Relaxed structures from a DFT study of La on Zr's site in a stack of monoclinic ZrO2(010) between TiN(001) electrodes

They can include metastable forms and reference structures, such as a clean host or a free molecule. Learned potentials proposed many of the starting structures, and made any amorphous part.

A periodic cell (LaN60O112Ti60Zr55, net moment 0.6 μB), relaxed in r2SCAN:
288
Lattice="10.6607 0 0 3.6445 10.1684 0 0.1102 0.0105 29.9772" pbc="T T T"
Ti 9.638 1.45 0.003
N 7.628 1.87 0.047
Ti 5.616 2.355 0.014
N 5.902 4.39 0.031
Ti 3.825 4.825 0.033
N 12.386 5.222 0.029
Ti 10.301 5.694 0.018
Ti 6.217 6.473 0.039
N 10.648 7.76 0.049
N 6.51 8.618 0.043
Ti 4.506 8.939 0.023
Ti 3.201 0.569 0.056
Ti 7.937 3.976 0.078
Ti 12.678 7.247 0.064
Ti 8.581 8.121 0.066
Ti 10.916 9.917 0.08
Ti 1.106 0.983 2.04
Ti 10.032 3.518 2.033
Ti 13.026 9.471 2.043
Ti 5.254 0.145 2.085
N 3.179 0.574 2.075
N 9.702 1.414 2.071
Ti 7.642 1.844 2.131
N 5.562 2.27 2.087
Ti 3.483 2.708 2.079
N 1.428 3.103 2.058
N 7.962 3.958 2.089
Ti 5.878 4.377 2.131
N 3.808 4.805 2.092
Ti 12.394 5.217 2.114
N 10.332 5.643 2.1
Ti 8.267 6.082 2.135
N 6.197 6.496 2.096
Ti 4.128 6.912 2.108
N 12.72 7.338 2.107
Ti 10.659 7.754 2.128
N 8.583 8.194 2.11
Ti 6.507 8.619 2.117
N 4.44 9.034 2.072
N 10.965 9.886 2.125
N 5.251 0.143 4.189
Ti 3.175 0.572 4.156
N 1.114 0.988 4.162
Ti 9.714 1.409 4.184
N 7.64 1.833 4.209
Ti 5.566 2.26 4.196
N 3.498 2.682 4.171
Ti 1.418 3.107 4.198
N 10.025 3.525 4.2
Ti 7.972 3.942 4.21
N 5.888 4.372 4.21
Ti 3.811 4.798 4.194
N 12.407 5.221 4.217
Ti 10.345 5.629 4.216
N 8.272 6.067 4.207
Ti 6.2 6.486 4.202
N 4.134 6.917 4.19
Ti 12.722 7.346 4.206
N 10.655 7.762 4.227
Ti 8.59 8.193 4.204
N 6.515 8.615 4.194
Ti 4.432 9.049 4.181
N 13.039 9.46 4.198
Ti 10.986 9.879 4.215
Ti 5.243 0.148 6.277
N 3.183 0.563 6.295
Ti 1.121 0.993 6.274
N 9.71 1.407 6.311
Ti 7.63 1.806 6.29
N 5.571 2.249 6.32
Ti 3.505 2.652 6.257
N 1.436 3.102 6.302
N 7.957 3.935 6.3
Ti 5.891 4.364 6.306
N 3.825 4.795 6.282
Ti 12.422 5.225 6.345
N 10.346 5.639 6.316
Ti 8.282 6.059 6.28
N 6.21 6.492 6.294
Ti 4.138 6.933 6.266
N 12.734 7.343 6.312
Ti 10.662 7.759 6.337
N 8.588 8.185 6.304
Ti 6.524 8.624 6.274
N 4.453 9.046 6.293
Ti 13.05 9.461 6.346
N 10.971 9.876 6.309
Ti 10.023 3.523 6.378
N 3.506 2.675 8.336
Ti 7.914 3.909 8.348
Ti 3.867 4.785 8.319
N 8.293 6.038 8.341
N 4.158 6.927 8.344
Ti 10.924 9.92 8.35
N 5.245 0.132 8.376
Ti 3.193 0.598 8.45
N 1.11 1.015 8.352
Ti 9.697 1.395 8.367
N 7.62 1.795 8.419
Ti 5.531 2.185 8.404
Ti 1.508 3.035 8.355
N 5.893 4.345 8.443
Ti 10.283 5.637 8.358
Ti 6.215 6.501 8.359
Ti 12.83 7.375 8.357
Ti 8.547 8.214 8.353
N 6.533 8.612 8.428
Ti 4.513 9.044 8.364
N 10.013 3.522 8.543
N 12.445 5.24 8.485
N 10.671 7.743 8.471
N 13.064 9.471 8.523
O 6.28 6.335 10.326
O 3.025 0.693 10.393
O 3.897 4.752 10.387
O 8.666 8.139 10.383
O 4.446 9.137 10.367
O 11.089 9.765 10.441
O 5.63 2.322 10.546
O 1.404 3.213 10.457
O 7.86 3.666 10.54
O 9.478 1.452 10.633
O 12.698 7.432 10.624
Zr 9.872 3.572 10.712
Zr 5.875 4.473 10.73
Zr 2.056 5.288 10.688
O 10.519 5.58 10.661
Zr 10.508 7.722 10.683
Zr 13.283 9.517 10.877
La 6.563 8.468 11.112
Zr 7.232 1.48 11.307
Zr 1.823 1.523 11.677
O 10.815 3.024 12.637
O 0.406 0.314 12.664
O 12.198 10.014 12.719
O 5.952 0.543 12.806
O 5.413 4.689 12.764
O 2.379 5.331 12.792
O 10.543 7.659 12.799
O 8.2 5.29 12.893
O 6.641 10.1 12.92
O 7.939 2.49 13.042
O 5.339 7.536 13.004
O 2.823 2.528 13.091
Zr 9.679 1.445 13.713
Zr 4.1 6.127 13.784
Zr 4.378 1.252 13.873
Zr 9.374 6.399 13.967
Zr 12.093 3.886 14.133
Zr 6.901 4.153 14.088
Zr 10.78 9.355 14.089
Zr 5.428 9.133 14.297
O 8.952 8.212 14.72
O 4.939 2.936 14.837
O 3.686 7.975 14.819
O 10.274 2.878 15.079
O 10.772 5.394 15.076
O 8.6 0.395 15.253
O 2.768 5.302 15.309
O 5.414 5.415 15.279
O 0.61 0.318 15.38
O 3.313 0.329 15.391
O 5.944 0.37 15.418
O 8.069 5.447 15.419
O 11.701 8.063 15.608
O 2.187 2.883 15.684
O 7.465 2.982 15.721
O 6.425 8.052 15.751
Zr 13.496 9.12 16.3
Zr 3.964 3.915 16.351
Zr 9.222 3.924 16.43
Zr 8.221 9.138 16.424
Zr 11.912 6.318 16.736
Zr 7.298 1.235 16.836
Zr 6.559 6.292 16.828
Zr 1.962 1.178 16.858
O 2.914 7.38 17.441
O 3.764 2.24 17.535
O 8.284 7.381 17.478
O 9.053 2.262 17.585
O 5.124 4.901 17.841
O 10.475 4.944 17.76
O 2.461 4.901 17.937
O 4.188 9.947 17.874
O 9.527 9.983 17.915
O 12.185 9.987 17.941
O 7.797 4.907 17.996
O 6.859 9.981 17.996
O 1.053 2.286 18.266
O 6.399 2.303 18.301
O 5.599 7.333 18.338
O 10.95 7.361 18.282
Zr 3.844 6.276 18.937
Zr 4.69 1.203 19.033
Zr 10.01 1.155 19.008
Zr 9.221 6.291 18.964
Zr 6.485 4.034 19.429
Zr 11.834 4.011 19.387
Zr 5.608 9.071 19.433
Zr 10.935 9.098 19.431
O 10.074 2.921 20.086
O 4.739 2.956 20.1
O 3.841 8.007 20.102
O 9.196 8.012 20.13
O 0.766 0.305 20.515
O 3.433 0.296 20.541
O 8.744 0.295 20.543
O 2.58 5.421 20.467
O 5.243 5.417 20.532
O 7.924 5.418 20.49
O 10.587 5.394 20.451
O 6.09 0.316 20.556
O 2.1 2.921 20.833
O 7.371 2.928 20.901
O 6.558 8.033 20.93
O 11.824 8.02 20.931
Zr 3.812 4.019 21.549
Zr 9.139 3.959 21.527
Zr 13.599 9.035 21.573
Zr 8.294 9.064 21.619
Zr 2.062 1.173 22.008
Zr 11.84 6.245 21.999
Zr 6.543 6.287 22.027
Zr 7.329 1.25 22.113
O 3.77 2.319 22.677
O 9.064 2.285 22.729
O 2.817 7.371 22.749
O 10.46 4.807 22.942
O 8.235 7.381 22.855
O 4.188 9.95 23.004
O 9.484 10.086 23.04
O 2.442 4.836 23.115
O 5.118 4.861 23.083
O 7.752 4.865 23.118
O 0.998 2.288 23.33
O 5.433 7.381 23.335
O 6.84 10.126 23.384
O 10.844 7.292 23.477
O 12.109 10.1 23.47
O 6.402 2.362 23.585
Zr 9.255 5.975 24.135
Zr 10.119 1.204 24.164
Zr 3.813 6.229 24.169
Zr 4.673 1.448 24.29
Zr 10.58 9.034 24.545
Zr 5.485 8.982 24.596
Zr 12.049 3.803 24.651
Zr 6.374 4.231 24.716
O 2.768 2.582 25.48
O 10.226 2.663 25.529
O 10.644 5.025 25.549
O 3.989 7.806 25.513
O 5.627 0.097 25.62
O 0.805 0.304 25.605
O 2.395 5.64 25.625
O 5.19 5.579 25.624
O 5.18 2.91 25.672
O 7.946 5.245 25.692
O 9.63 7.412 25.659
O 6.882 8.322 25.815
O 11.963 8.678 25.954
Zr 11.512 6.653 26.536
Zr 7.822 7.014 26.897
Zr 3.796 2.978 27.331
Zr 4.327 6.752 27.306
Zr 10.175 3.637 27.415
Zr 1.327 0.836 27.596
Zr 5.447 0.171 27.726
O 3.362 0.821 27.721
Zr 12.92 9.447 27.743
O 9.922 1.331 27.841
O 1.509 2.999 27.82
O 3.885 4.86 27.946
O 10.4 5.648 27.929
O 12.944 7.296 27.919
O 4.416 9.007 27.912
O 5.574 2.208 28.015
O 6.217 6.568 27.98
O 8.736 8.331 28.033
O 11.05 10.055 28.006
N 1.237 0.964 29.843
N 10.112 3.551 29.807
N 3.595 2.733 29.888
N 4.238 6.917 29.905
N 13.112 9.459 29.893
N 5.347 0.167 29.952
Ti 1.523 3.211 29.956
N 8.366 6.084 29.962
